Relaxed structures from a DFT study of these cases:
- a single Cu adatom on β-Si3N4(10-10) with 4.5 NH2 and 4.5 NH per nm²
- a 2-atom Cu cluster on β-Si3N4(10-10) with 4.5 NH2 and 4.5 NH per nm²
- a 3-atom Cu cluster on β-Si3N4(10-10) with 4.5 NH2 and 4.5 NH per nm²
- a 4-atom Cu cluster on β-Si3N4(10-10) with 4.5 NH2 and 4.5 NH per nm²
- a 5-atom Cu cluster on β-Si3N4(10-10) with 4.5 NH2 and 4.5 NH per nm²
- a 6-atom Cu cluster on β-Si3N4(10-10) with 4.5 NH2 and 4.5 NH per nm²

They can include metastable forms and reference structures, such as a clean host or a free molecule. Learned potentials proposed many of the starting structures, and made any amorphous part.

A clean slab (H30N54Si36), relaxed in r2SCAN+rVV10 with the first 48 atoms held:
120
Lattice="11.5584 0 0 -1.5723 11.451 0 0 0 27.6" pbc="T T F"
H 10.957 0.417 2
H 8.768 2.325 2
H 6.58 4.234 2
H 4.391 6.142 2
H 2.203 8.051 2
H 0.014 9.96 2
H 4.838 0.961 3.159
H 2.649 2.869 3.159
H 0.461 4.778 3.159
H 9.831 6.686 3.159
H 7.642 8.595 3.159
H 5.454 10.504 3.159
Si 10.872 0.317 3.477
Si 8.683 2.225 3.477
Si 6.495 4.134 3.477
Si 4.306 6.042 3.477
Si 2.118 7.951 3.477
Si -0.071 9.859 3.477
N 5.232 0.477 3.956
N 9.247 0.663 3.975
N 3.044 2.386 3.956
N 7.058 2.571 3.975
N 0.855 4.294 3.956
N 4.87 4.48 3.975
N 10.225 6.203 3.956
N 2.681 6.388 3.975
N 8.037 8.111 3.956
N 0.493 8.297 3.975
N 5.848 10.02 3.956
N 9.863 10.205 3.975
N 0.355 1.511 4.179
N 9.725 3.42 4.179
N 7.536 5.328 4.179
N 5.348 7.237 4.179
N 3.159 9.145 4.179
N 0.971 11.054 4.179
Si 1.998 1.187 4.629
Si -0.191 3.095 4.629
Si 9.18 5.003 4.629
Si 6.991 6.912 4.629
Si 4.803 8.82 4.629
Si 2.614 10.729 4.629
Si 6.138 1.516 4.997
Si 3.95 3.425 4.997
Si 1.761 5.333 4.997
Si -0.427 7.242 4.997
Si 8.943 9.15 4.997
Si 6.754 11.059 4.997
N 7.25 0.6 5.945
N 5.062 2.508 5.945
N 2.873 4.417 5.945
N 0.685 6.325 5.945
N 10.055 8.234 5.945
N 7.867 10.142 5.945
N 2.126 1.268 6.358
N -0.063 3.176 6.358
N 9.307 5.085 6.358
N 7.119 6.993 6.358
N 4.93 8.902 6.358
N 2.742 10.81 6.358
Si 3.24 0.343 7.309
Si 1.052 2.252 7.309
Si 10.422 4.16 7.309
Si 8.233 6.069 7.309
Si 6.045 7.977 7.309
Si 3.857 9.886 7.309
Si 7.369 0.724 7.672
Si 5.181 2.633 7.672
Si 2.992 4.541 7.672
Si 0.804 6.45 7.672
Si 10.174 8.358 7.672
Si 7.985 10.267 7.672
N 9.002 0.39 8.148
N 6.813 2.298 8.148
N 4.625 4.207 8.148
N 2.436 6.115 8.148
N 0.248 8.024 8.148
N 9.618 9.932 8.148
N 4.141 1.418 8.308
N 1.953 3.326 8.308
N -0.235 5.235 8.308
N 9.135 7.143 8.308
N 6.946 9.052 8.308
N 4.758 10.96 8.308
N 0.158 1.209 8.368
N 9.528 3.118 8.368
N 7.339 5.026 8.368
N 5.151 6.935 8.368
N 2.962 8.843 8.368
N 0.774 10.752 8.368
Si 10.087 1.543 8.845
Si 7.898 3.452 8.845
Si 5.71 5.36 8.845
Si 3.521 7.269 8.845
Si 1.333 9.177 8.845
Si -0.856 11.086 8.845
H 4.524 0.96 9.126
H 2.336 2.868 9.126
H 0.147 4.777 9.126
H 9.518 6.685 9.126
H 7.329 8.594 9.126
H 5.141 10.502 9.126
N 10.038 1.288 10.555
N 7.849 3.196 10.555
N 5.661 5.105 10.555
N 3.473 7.013 10.555
N 1.284 8.922 10.555
N -0.904 10.83 10.555
H 9.129 1.529 10.94
H 6.94 3.438 10.94
H 4.752 5.346 10.94
H 2.564 7.255 10.94
H 0.375 9.163 10.94
H 9.745 11.072 10.94
H 10.743 1.804 11.069
H 8.555 3.712 11.069
H 6.366 5.62 11.069
H 4.178 7.529 11.069
H 1.989 9.438 11.069
H -0.199 11.346 11.069

A slab (CuH30N54Si36, net moment 1 μB), relaxed in r2SCAN+rVV10 with the first 48 atoms held:
121
Lattice="11.5584 0 0 -1.5723 11.451 0 0 0 27.6" pbc="T T F"
H 10.956 0.417 2
H 8.768 2.326 2
H 6.58 4.234 2
H 4.391 6.142 2
H 2.203 8.051 2
H 0.014 9.96 2
H 4.838 0.961 3.159
H 2.649 2.87 3.159
H 0.461 4.778 3.159
H 9.831 6.686 3.159
H 7.642 8.595 3.159
H 5.454 10.504 3.159
Si 10.872 0.317 3.477
Si 8.683 2.225 3.477
Si 6.495 4.134 3.477
Si 4.306 6.042 3.477
Si 2.118 7.951 3.477
Si -0.071 9.859 3.477
N 5.232 0.477 3.956
N 9.247 0.663 3.975
N 3.044 2.386 3.956
N 7.058 2.571 3.975
N 0.855 4.294 3.956
N 4.87 4.48 3.975
N 10.225 6.203 3.956
N 2.681 6.388 3.975
N 8.037 8.111 3.956
N 0.493 8.297 3.975
N 5.848 10.02 3.956
N 9.863 10.205 3.975
N 0.355 1.511 4.179
N 9.725 3.42 4.179
N 7.536 5.328 4.179
N 5.348 7.237 4.179
N 3.159 9.145 4.179
N 0.971 11.054 4.179
Si 1.998 1.186 4.629
Si -0.19 3.095 4.629
Si 9.18 5.004 4.629
Si 6.991 6.912 4.629
Si 4.803 8.82 4.629
Si 2.614 10.729 4.629
Si 6.138 1.516 4.997
Si 3.95 3.425 4.997
Si 1.761 5.333 4.997
Si -0.427 7.242 4.997
Si 8.943 9.15 4.997
Si 6.754 11.059 4.997
N 7.247 0.593 5.946
N 2.873 4.415 5.948
N 0.683 6.324 5.947
N 10.056 8.232 5.944
N 7.869 10.143 5.946
N 5.058 2.5 5.951
N 2.115 1.263 6.357
N -0.067 3.173 6.358
N 9.309 5.087 6.357
N 7.124 7.008 6.363
N 4.931 8.916 6.361
N 2.725 10.805 6.353
Si 3.228 0.337 7.311
Si 1.046 2.247 7.315
Si 10.42 4.155 7.314
Si 8.232 6.059 7.306
Si 6.024 7.972 7.305
Si 3.841 9.886 7.311
Si 7.37 0.734 7.671
Si 5.182 2.632 7.679
Si 2.993 4.544 7.677
Si 0.806 6.454 7.675
Si 10.192 8.369 7.664
Si 7.994 10.287 7.668
N 9.005 0.397 8.139
N 0.255 8.034 8.148
N 9.624 9.94 8.13
N 6.818 2.304 8.156
N 4.626 4.206 8.159
N 2.436 6.121 8.15
N 4.137 1.416 8.29
N 1.941 3.336 8.299
N -0.253 5.251 8.302
N 5.134 6.925 8.342
N 9.12 7.166 8.304
N 4.778 10.95 8.27
N 0.161 1.215 8.393
N 9.531 3.12 8.382
N 7.338 5.029 8.365
N 2.958 8.849 8.374
N 7.009 8.997 8.364
N 0.771 10.758 8.388
H 7.724 8.325 8.704
Si 10.086 1.544 8.867
Si 7.902 3.457 8.868
Si 5.709 5.364 8.858
Si 3.518 7.274 8.865
Si 1.335 9.184 8.873
Si -0.859 11.086 8.867
H 4.316 1.106 9.235
H 2.226 2.949 9.188
H 0.066 4.841 9.17
H 9.469 6.736 9.152
H 4.754 10.803 9.279
Cu 6.234 9.342 10.175
N 10.026 1.249 10.56
N 7.861 3.206 10.57
N 5.685 5.127 10.565
N 3.494 7.001 10.565
N 1.308 8.917 10.573
N -0.921 10.778 10.562
H 9.109 1.387 10.971
H 6.976 3.484 10.984
H 4.776 5.368 10.953
H 2.582 7.185 10.969
H 0.424 9.169 11.001
H 9.713 10.937 10.953
H 10.717 1.727 11.122
H 8.615 3.637 11.088
H 6.378 5.681 11.058
H 4.185 7.561 11.063
H 2.071 9.338 11.089
H -0.245 11.286 11.118

A slab (CuH30N54Si36, net moment 1 μB), relaxed in r2SCAN+rVV10 with the first 48 atoms held:
121
Lattice="11.5584 0 0 -1.5723 11.451 0 0 0 27.6" pbc="T T F"
H 10.956 0.417 2
H 8.768 2.326 2
H 6.58 4.234 2
H 4.391 6.142 2
H 2.203 8.051 2
H 0.014 9.96 2
H 4.838 0.961 3.159
H 2.649 2.87 3.159
H 0.461 4.778 3.159
H 9.831 6.686 3.159
H 7.642 8.595 3.159
H 5.454 10.504 3.159
Si 10.872 0.317 3.477
Si 8.683 2.225 3.477
Si 6.495 4.134 3.477
Si 4.306 6.042 3.477
Si 2.118 7.951 3.477
Si -0.071 9.859 3.477
N 5.232 0.477 3.956
N 9.247 0.663 3.975
N 3.044 2.386 3.956
N 7.058 2.571 3.975
N 0.855 4.294 3.956
N 4.87 4.48 3.975
N 10.225 6.203 3.956
N 2.681 6.388 3.975
N 8.037 8.111 3.956
N 0.493 8.297 3.975
N 5.848 10.02 3.956
N 9.863 10.205 3.975
N 0.355 1.511 4.179
N 9.725 3.42 4.179
N 7.536 5.328 4.179
N 5.348 7.237 4.179
N 3.159 9.145 4.179
N 0.971 11.054 4.179
Si 1.998 1.186 4.629
Si -0.19 3.095 4.629
Si 9.18 5.004 4.629
Si 6.991 6.912 4.629
Si 4.803 8.82 4.629
Si 2.614 10.729 4.629
Si 6.138 1.516 4.997
Si 3.95 3.425 4.997
Si 1.761 5.333 4.997
Si -0.427 7.242 4.997
Si 8.943 9.15 4.997
Si 6.754 11.059 4.997
N 7.25 0.595 5.946
N 5.062 2.504 5.949
N 2.874 4.414 5.949
N 0.686 6.325 5.941
N 10.059 8.24 5.948
N 7.873 10.145 5.95
N 2.112 1.265 6.353
N -0.067 3.188 6.353
N 9.306 5.096 6.358
N 7.114 7 6.359
N 4.926 8.908 6.358
N 2.739 10.818 6.355
Si 3.252 0.364 7.304
Si 1.058 2.271 7.299
Si 10.421 4.172 7.307
Si 8.234 6.082 7.311
Si 6.048 7.994 7.313
Si 3.863 9.904 7.311
Si 7.378 0.738 7.671
Si 5.19 2.645 7.677
Si 3.003 4.54 7.677
Si 0.808 6.445 7.662
Si 10.18 8.365 7.673
Si 7.997 10.279 7.679
N 9.014 0.405 8.145
N 6.83 2.318 8.137
N 2.441 6.12 8.145
N 0.26 8.02 8.139
N 4.639 4.225 8.155
N 9.642 9.946 8.173
N 4.142 1.442 8.281
N 1.946 3.345 8.298
N -0.236 5.245 8.313
N 9.147 7.15 8.304
N 6.97 9.057 8.293
N 4.772 10.974 8.281
N 0.151 1.235 8.351
N 9.531 3.138 8.37
N 7.345 5.048 8.378
N 5.151 6.965 8.388
N 2.965 8.869 8.387
N 0.785 10.767 8.367
Si 10.085 1.566 8.842
Si 7.902 3.469 8.85
Si 3.513 7.282 8.839
Si 1.321 9.192 8.823
Si -0.841 11.139 8.823
Si 5.717 5.384 8.861
H 0.166 4.758 9.105
H 9.509 6.694 9.131
H 2.135 3.002 9.24
H 7.222 8.685 9.197
H 4.04 1.346 9.287
H 4.851 10.746 9.261
N 3.415 6.979 10.536
N 1.069 9.016 10.532
N 10.055 1.307 10.551
N 7.855 3.19 10.554
N 5.694 5.121 10.566
N -0.82 11.128 10.588
H 0.813 8.093 10.849
H 9.139 1.509 10.941
H 2.521 6.725 10.924
H -0.389 10.263 10.924
H 6.947 3.412 10.951
H 4.796 5.341 10.981
H 9.802 11.275 10.967
Cu 1.899 1.178 11.137
H 10.745 1.853 11.062
H 8.564 3.683 11.083
H 6.416 5.615 11.076
H 3.911 7.586 11.173
H 1.75 9.418 11.162

A slab (CuH30N54Si36, net moment 1 μB), relaxed in r2SCAN+rVV10 with the first 48 atoms held:
121
Lattice="11.5584 0 0 -1.5723 11.451 0 0 0 27.6" pbc="T T F"
H 10.956 0.417 2
H 8.768 2.326 2
H 6.58 4.234 2
H 4.391 6.142 2
H 2.203 8.051 2
H 0.014 9.96 2
H 4.838 0.961 3.159
H 2.649 2.87 3.159
H 0.461 4.778 3.159
H 9.831 6.686 3.159
H 7.642 8.595 3.159
H 5.454 10.504 3.159
Si 10.872 0.317 3.477
Si 8.683 2.225 3.477
Si 6.495 4.134 3.477
Si 4.306 6.042 3.477
Si 2.118 7.951 3.477
Si -0.071 9.859 3.477
N 5.232 0.477 3.956
N 9.247 0.663 3.975
N 3.044 2.386 3.956
N 7.058 2.571 3.975
N 0.855 4.294 3.956
N 4.87 4.48 3.975
N 10.225 6.203 3.956
N 2.681 6.388 3.975
N 8.037 8.111 3.956
N 0.493 8.297 3.975
N 5.848 10.02 3.956
N 9.863 10.205 3.975
N 0.355 1.511 4.179
N 9.725 3.42 4.179
N 7.536 5.328 4.179
N 5.348 7.237 4.179
N 3.159 9.145 4.179
N 0.971 11.054 4.179
Si 1.998 1.186 4.629
Si -0.19 3.095 4.629
Si 9.18 5.004 4.629
Si 6.991 6.912 4.629
Si 4.803 8.82 4.629
Si 2.614 10.729 4.629
Si 6.138 1.516 4.997
Si 3.95 3.425 4.997
Si 1.761 5.333 4.997
Si -0.427 7.242 4.997
Si 8.943 9.15 4.997
Si 6.754 11.059 4.997
N 7.25 0.602 5.946
N 5.068 2.511 5.949
N 2.874 4.417 5.945
N 0.686 6.327 5.945
N 10.057 8.232 5.943
N 7.867 10.137 5.94
N 2.122 1.27 6.362
N -0.064 3.176 6.362
N 9.309 5.09 6.358
N 7.118 7.002 6.354
N 4.921 8.901 6.354
N 2.739 10.814 6.359
Si 3.249 0.356 7.314
Si 1.064 2.267 7.315
Si 10.437 4.183 7.31
Si 8.245 6.092 7.306
Si 6.05 7.99 7.307
Si 3.864 9.896 7.311
Si 7.377 0.734 7.67
Si 5.193 2.648 7.676
Si 3.005 4.559 7.67
Si 0.818 6.47 7.671
Si 10.192 8.371 7.666
Si 7.996 10.27 7.661
N 9.026 0.411 8.111
N 4.641 4.228 8.141
N 2.453 6.136 8.141
N 0.27 8.051 8.14
N 9.638 9.953 8.124
N 6.832 2.313 8.166
N 4.149 1.439 8.303
N 1.965 3.345 8.305
N -0.216 5.252 8.301
N 9.157 7.16 8.284
N 6.952 9.072 8.274
N 4.763 10.981 8.298
N 0.174 1.232 8.404
N 9.544 3.143 8.386
N 7.351 5.057 8.373
N 5.162 6.959 8.38
N 2.976 8.866 8.384
N 0.787 10.782 8.396
Si 10.093 1.563 8.815
Si 7.907 3.488 8.841
Si -0.851 11.092 8.847
Si 5.718 5.384 8.852
Si 3.532 7.288 8.855
Si 1.348 9.199 8.861
H 4.462 1.024 9.171
H 2.306 2.918 9.156
H 0.114 4.831 9.159
H 9.35 6.841 9.221
H 5.014 10.629 9.215
H 7.004 8.892 9.27
N -0.955 10.789 10.538
N 9.909 1.329 10.57
N 7.901 3.29 10.57
N 5.661 5.106 10.556
N 3.483 7.014 10.56
N 1.309 8.928 10.566
H 9.186 1.995 10.894
H 4.745 5.34 10.93
H 9.694 10.561 10.935
H 6.962 3.372 10.951
H 8.456 4.005 11.03
H 2.573 7.235 10.952
H 0.415 9.185 10.969
Cu 7.452 11.063 11.03
H 10.766 1.473 11.092
H 6.349 5.632 11.083
H 4.185 7.529 11.081
H 2.042 9.404 11.079
H -0.406 11.336 11.187

A clean slab (H30N54Si36), relaxed in PBEsol with the first 48 atoms held:
120
Lattice="11.5584 0 0 -1.5723 11.451 0 0 0 27.6" pbc="T T F"
H 10.957 0.417 2
H 8.768 2.325 2
H 6.58 4.234 2
H 4.391 6.142 2
H 2.203 8.051 2
H 0.014 9.96 2
H 4.838 0.961 3.159
H 2.649 2.869 3.159
H 0.461 4.778 3.159
H 9.831 6.686 3.159
H 7.642 8.595 3.159
H 5.454 10.504 3.159
Si 10.872 0.317 3.477
Si 8.683 2.225 3.477
Si 6.495 4.134 3.477
Si 4.306 6.042 3.477
Si 2.118 7.951 3.477
Si -0.071 9.859 3.477
N 5.232 0.477 3.956
N 9.247 0.663 3.975
N 3.044 2.386 3.956
N 7.058 2.571 3.975
N 0.855 4.294 3.956
N 4.87 4.48 3.975
N 10.225 6.203 3.956
N 2.681 6.388 3.975
N 8.037 8.111 3.956
N 0.493 8.297 3.975
N 5.848 10.02 3.956
N 9.863 10.205 3.975
N 0.355 1.511 4.179
N 9.725 3.42 4.179
N 7.536 5.328 4.179
N 5.348 7.237 4.179
N 3.159 9.145 4.179
N 0.971 11.054 4.179
Si 1.998 1.187 4.629
Si -0.191 3.095 4.629
Si 9.18 5.003 4.629
Si 6.991 6.912 4.629
Si 4.803 8.82 4.629
Si 2.614 10.729 4.629
Si 6.138 1.516 4.997
Si 3.95 3.425 4.997
Si 1.761 5.333 4.997
Si -0.427 7.242 4.997
Si 8.943 9.15 4.997
Si 6.754 11.059 4.997
N 7.253 0.602 5.951
N 5.064 2.51 5.951
N 2.876 4.419 5.951
N 0.687 6.327 5.951
N 10.057 8.236 5.951
N 7.869 10.145 5.951
N 2.129 1.269 6.365
N -0.059 3.178 6.365
N 9.311 5.086 6.365
N 7.122 6.995 6.365
N 4.934 8.903 6.365
N 2.745 10.812 6.365
Si 3.244 0.345 7.322
Si 1.055 2.254 7.322
Si 10.425 4.162 7.322
Si 8.237 6.071 7.322
Si 6.048 7.979 7.322
Si 3.86 9.888 7.322
Si 7.37 0.724 7.683
Si 5.182 2.632 7.683
Si 2.993 4.541 7.683
Si 0.805 6.449 7.683
Si 10.175 8.358 7.683
Si 7.986 10.266 7.683
N 9.003 0.389 8.164
N 6.815 2.298 8.164
N 4.626 4.206 8.164
N 2.438 6.115 8.164
N 0.249 8.023 8.164
N 9.619 9.932 8.164
N 4.148 1.412 8.34
N 1.959 3.321 8.34
N -0.229 5.229 8.34
N 9.141 7.138 8.34
N 6.952 9.046 8.34
N 4.764 10.955 8.34
N 0.162 1.21 8.388
N 9.532 3.119 8.388
N 7.343 5.027 8.388
N 5.155 6.936 8.388
N 2.966 8.845 8.388
N 0.778 10.753 8.388
Si 10.09 1.543 8.872
Si 7.901 3.451 8.872
Si 5.713 5.36 8.872
Si 3.524 7.268 8.872
Si 1.336 9.177 8.872
Si -0.853 11.085 8.872
H 4.622 0.889 9.083
H 2.434 2.797 9.083
H 0.245 4.706 9.083
H 9.615 6.614 9.083
H 7.427 8.523 9.083
H 5.238 10.431 9.083
N 10.03 1.286 10.589
N 7.841 3.194 10.589
N 5.653 5.103 10.589
N 3.464 7.011 10.589
N 1.276 8.92 10.589
N -0.913 10.828 10.589
H 9.103 1.559 10.951
H 6.915 3.468 10.951
H 4.727 5.376 10.951
H 2.538 7.285 10.951
H 0.35 9.193 10.951
H 9.72 11.102 10.951
H 10.735 1.825 11.098
H 8.547 3.733 11.098
H 6.358 5.642 11.098
H 4.17 7.55 11.098
H 1.981 9.459 11.098
H -0.207 11.367 11.098

A slab (CuH30N54Si36, net moment 1 μB), relaxed in PBEsol with the first 48 atoms held:
121
Lattice="11.5584 0 0 -1.5723 11.451 0 0 0 27.6" pbc="T T F"
H 10.956 0.417 2
H 8.768 2.326 2
H 6.58 4.234 2
H 4.391 6.142 2
H 2.203 8.051 2
H 0.014 9.96 2
H 4.838 0.961 3.159
H 2.649 2.87 3.159
H 0.461 4.778 3.159
H 9.831 6.686 3.159
H 7.642 8.595 3.159
H 5.454 10.504 3.159
Si 10.872 0.317 3.477
Si 8.683 2.225 3.477
Si 6.495 4.134 3.477
Si 4.306 6.042 3.477
Si 2.118 7.951 3.477
Si -0.071 9.859 3.477
N 5.232 0.477 3.956
N 9.247 0.663 3.975
N 3.044 2.386 3.956
N 7.058 2.571 3.975
N 0.855 4.294 3.956
N 4.87 4.48 3.975
N 10.225 6.203 3.956
N 2.681 6.388 3.975
N 8.037 8.111 3.956
N 0.493 8.297 3.975
N 5.848 10.02 3.956
N 9.863 10.205 3.975
N 0.355 1.511 4.179
N 9.725 3.42 4.179
N 7.536 5.328 4.179
N 5.348 7.237 4.179
N 3.159 9.145 4.179
N 0.971 11.054 4.179
Si 1.998 1.186 4.629
Si -0.19 3.095 4.629
Si 9.18 5.004 4.629
Si 6.991 6.912 4.629
Si 4.803 8.82 4.629
Si 2.614 10.729 4.629
Si 6.138 1.516 4.997
Si 3.95 3.425 4.997
Si 1.761 5.333 4.997
Si -0.427 7.242 4.997
Si 8.943 9.15 4.997
Si 6.754 11.059 4.997
N 0.692 6.331 5.947
N 7.252 0.599 5.952
N 5.062 2.504 5.957
N 2.876 4.415 5.959
N 10.064 8.245 5.953
N 7.876 10.15 5.956
N 2.117 1.267 6.357
N -0.06 3.193 6.358
N 9.312 5.101 6.363
N 7.117 7.002 6.365
N 4.928 8.906 6.365
N 2.746 10.82 6.362
Si 3.26 0.37 7.315
Si 1.065 2.277 7.309
Si 10.429 4.18 7.317
Si 8.241 6.09 7.323
Si 6.055 8 7.326
Si 3.87 9.908 7.325
Si 7.384 0.742 7.683
Si 5.196 2.65 7.691
Si 3.008 4.541 7.692
Si 0.812 6.449 7.672
Si 10.182 8.37 7.684
Si 8.002 10.283 7.691
N 9.02 0.409 8.163
N 6.838 2.324 8.151
N 4.646 4.231 8.175
N 2.445 6.123 8.163
N 0.264 8.024 8.156
N 9.647 9.95 8.187
N 4.143 1.448 8.303
N 1.937 3.354 8.33
N -0.233 5.249 8.348
N 9.161 7.146 8.34
N 6.985 9.05 8.326
N 4.786 10.97 8.306
N 0.156 1.24 8.364
N 9.54 3.145 8.388
N 7.354 5.054 8.396
N 5.158 6.97 8.411
N 2.974 8.875 8.417
N 0.792 10.772 8.385
Si -0.834 11.146 8.848
Si 10.092 1.572 8.869
Si 7.91 3.474 8.874
Si 5.726 5.388 8.888
Si 3.519 7.285 8.866
Si 1.325 9.197 8.851
H 0.27 4.69 9.046
H 9.652 6.598 9.055
H 7.373 8.577 9.144
H 4.013 1.361 9.319
H 2.143 2.975 9.271
H 4.975 10.653 9.255
N 10.065 1.324 10.587
N 7.859 3.2 10.587
N 5.701 5.126 10.602
N 3.419 6.966 10.571
N 1.047 9.03 10.567
N -0.826 11.138 10.618
H 2.509 6.698 10.939
H 0.789 8.095 10.878
H 9.143 1.588 10.968
H 6.933 3.461 10.959
H 4.787 5.397 10.989
H -0.385 10.256 10.951
H 9.777 11.313 10.984
Cu 1.885 1.193 11.095
H 10.786 1.871 11.077
H 8.564 3.733 11.103
H 6.422 5.655 11.099
H 3.882 7.609 11.213
H 1.736 9.437 11.204

A clean slab (H30N54Si36), relaxed in rev-vdW-DF2 with the first 48 atoms held:
120
Lattice="11.5584 0 0 -1.5723 11.451 0 0 0 27.6" pbc="T T F"
H 10.957 0.417 2
H 8.768 2.325 2
H 6.58 4.234 2
H 4.391 6.142 2
H 2.203 8.051 2
H 0.014 9.96 2
H 4.838 0.961 3.159
H 2.649 2.869 3.159
H 0.461 4.778 3.159
H 9.831 6.686 3.159
H 7.642 8.595 3.159
H 5.454 10.504 3.159
Si 10.872 0.317 3.477
Si 8.683 2.225 3.477
Si 6.495 4.134 3.477
Si 4.306 6.042 3.477
Si 2.118 7.951 3.477
Si -0.071 9.859 3.477
N 5.232 0.477 3.956
N 9.247 0.663 3.975
N 3.044 2.386 3.956
N 7.058 2.571 3.975
N 0.855 4.294 3.956
N 4.87 4.48 3.975
N 10.225 6.203 3.956
N 2.681 6.388 3.975
N 8.037 8.111 3.956
N 0.493 8.297 3.975
N 5.848 10.02 3.956
N 9.863 10.205 3.975
N 0.355 1.511 4.179
N 9.725 3.42 4.179
N 7.536 5.328 4.179
N 5.348 7.237 4.179
N 3.159 9.145 4.179
N 0.971 11.054 4.179
Si 1.998 1.187 4.629
Si -0.191 3.095 4.629
Si 9.18 5.003 4.629
Si 6.991 6.912 4.629
Si 4.803 8.82 4.629
Si 2.614 10.729 4.629
Si 6.138 1.516 4.997
Si 3.95 3.425 4.997
Si 1.761 5.333 4.997
Si -0.427 7.242 4.997
Si 8.943 9.15 4.997
Si 6.754 11.059 4.997
N 7.251 0.6 5.955
N 5.063 2.509 5.955
N 2.875 4.417 5.955
N 0.686 6.326 5.955
N 10.056 8.234 5.955
N 7.868 10.143 5.955
N 2.126 1.268 6.369
N -0.062 3.176 6.369
N 9.307 5.085 6.369
N 7.119 6.994 6.369
N 4.931 8.902 6.369
N 2.742 10.81 6.369
Si 3.25 0.354 7.331
Si 1.061 2.263 7.331
Si 10.431 4.171 7.331
Si 8.243 6.08 7.331
Si 6.054 7.988 7.331
Si 3.866 9.897 7.331
Si 7.384 0.74 7.687
Si 5.196 2.648 7.687
Si 3.007 4.557 7.687
Si 0.819 6.465 7.687
Si 10.189 8.374 7.687
Si 8 10.282 7.687
N 9.022 0.411 8.163
N 6.834 2.32 8.163
N 4.645 4.228 8.163
N 2.457 6.137 8.163
N 0.268 8.045 8.163
N 9.638 9.954 8.163
N 4.152 1.434 8.335
N 1.964 3.342 8.335
N -0.224 5.251 8.335
N 9.146 7.159 8.335
N 6.957 9.068 8.335
N 4.769 10.976 8.335
N 0.179 1.232 8.424
N 9.549 3.141 8.424
N 7.361 5.049 8.424
N 5.172 6.958 8.424
N 2.984 8.866 8.424
N 0.795 10.775 8.424
Si 10.101 1.558 8.896
Si 7.913 3.466 8.896
Si 5.724 5.375 8.896
Si 3.536 7.284 8.896
Si 1.348 9.192 8.896
Si -0.841 11.101 8.896
H 4.528 0.977 9.168
H 2.34 2.885 9.168
H 0.151 4.794 9.168
H 9.521 6.702 9.168
H 7.333 8.611 9.168
H 5.144 10.519 9.168
N 10.026 1.273 10.612
N 7.837 3.182 10.612
N 5.649 5.09 10.612
N 3.461 6.999 10.612
N 1.272 8.907 10.612
N -0.916 10.816 10.612
H 9.098 1.512 10.981
H 6.91 3.421 10.981
H 4.721 5.329 10.981
H 2.533 7.238 10.981
H 0.345 9.146 10.981
H 9.715 11.055 10.981
H 10.723 1.796 11.148
H 8.534 3.704 11.148
H 6.346 5.613 11.148
H 4.157 7.521 11.148
H 1.969 9.43 11.148
H -0.22 11.338 11.148

A slab (CuH30N54Si36, net moment 1 μB), relaxed in rev-vdW-DF2 with the first 48 atoms held:
121
Lattice="11.5584 0 0 -1.5723 11.451 0 0 0 27.6" pbc="T T F"
H 10.956 0.417 2
H 8.768 2.326 2
H 6.58 4.234 2
H 4.391 6.142 2
H 2.203 8.051 2
H 0.014 9.96 2
H 4.838 0.961 3.159
H 2.649 2.87 3.159
H 0.461 4.778 3.159
H 9.831 6.686 3.159
H 7.642 8.595 3.159
H 5.454 10.504 3.159
Si 10.872 0.317 3.477
Si 8.683 2.225 3.477
Si 6.495 4.134 3.477
Si 4.306 6.042 3.477
Si 2.118 7.951 3.477
Si -0.071 9.859 3.477
N 5.232 0.477 3.956
N 9.247 0.663 3.975
N 3.044 2.386 3.956
N 7.058 2.571 3.975
N 0.855 4.294 3.956
N 4.87 4.48 3.975
N 10.225 6.203 3.956
N 2.681 6.388 3.975
N 8.037 8.111 3.956
N 0.493 8.297 3.975
N 5.848 10.02 3.956
N 9.863 10.205 3.975
N 0.355 1.511 4.179
N 9.725 3.42 4.179
N 7.536 5.328 4.179
N 5.348 7.237 4.179
N 3.159 9.145 4.179
N 0.971 11.054 4.179
Si 1.998 1.186 4.629
Si -0.19 3.095 4.629
Si 9.18 5.004 4.629
Si 6.991 6.912 4.629
Si 4.803 8.82 4.629
Si 2.614 10.729 4.629
Si 6.138 1.516 4.997
Si 3.95 3.425 4.997
Si 1.761 5.333 4.997
Si -0.427 7.242 4.997
Si 8.943 9.15 4.997
Si 6.754 11.059 4.997
N 7.251 0.596 5.956
N 5.063 2.505 5.959
N 2.875 4.415 5.96
N 0.688 6.326 5.952
N 10.061 8.242 5.959
N 7.875 10.146 5.961
N 2.112 1.265 6.363
N -0.067 3.189 6.363
N 9.306 5.097 6.368
N 7.113 7 6.369
N 4.925 8.908 6.369
N 2.738 10.817 6.365
Si 3.261 0.374 7.324
Si 1.066 2.282 7.319
Si 10.429 4.183 7.328
Si 8.242 6.092 7.332
Si 6.056 8.004 7.335
Si 3.871 9.913 7.332
Si 7.391 0.752 7.688
Si 5.203 2.66 7.694
Si 3.017 4.554 7.695
Si 0.822 6.459 7.679
Si 10.192 8.381 7.692
Si 8.012 10.293 7.697
N 9.032 0.425 8.162
N 6.848 2.338 8.153
N 4.657 4.245 8.175
N 2.459 6.139 8.163
N 0.278 8.04 8.156
N 9.66 9.966 8.196
N 4.152 1.455 8.309
N 1.955 3.358 8.326
N -0.227 5.259 8.341
N 9.157 7.164 8.332
N 6.98 9.071 8.319
N 4.782 10.987 8.307
N 0.168 1.258 8.402
N 9.55 3.161 8.425
N 7.364 5.07 8.433
N 5.169 6.987 8.443
N 2.985 8.891 8.443
N 0.803 10.788 8.419
Si 10.097 1.58 8.892
Si 7.914 3.483 8.9
Si 5.73 5.399 8.913
Si 3.525 7.297 8.889
Si 1.334 9.207 8.873
Si -0.826 11.156 8.877
H 0.169 4.771 9.147
H 9.514 6.707 9.171
H 7.221 8.703 9.238
H 4.037 1.365 9.322
H 2.128 3.02 9.283
H 4.844 10.768 9.299
N 10.043 1.3 10.608
N 7.841 3.179 10.611
N 5.684 5.113 10.625
N 3.405 6.967 10.591
N 1.056 9.01 10.586
N -0.815 11.141 10.653
H 0.788 8.076 10.89
H 9.108 1.501 10.98
H 6.914 3.403 10.99
H 4.769 5.338 11.024
H 2.496 6.697 10.958
H -0.389 10.262 10.991
H 9.794 11.297 11.025
H 10.722 1.861 11.136
Cu 1.918 1.192 11.24
H 8.54 3.685 11.16
H 6.397 5.622 11.153
H 3.879 7.585 11.248
H 1.738 9.405 11.234
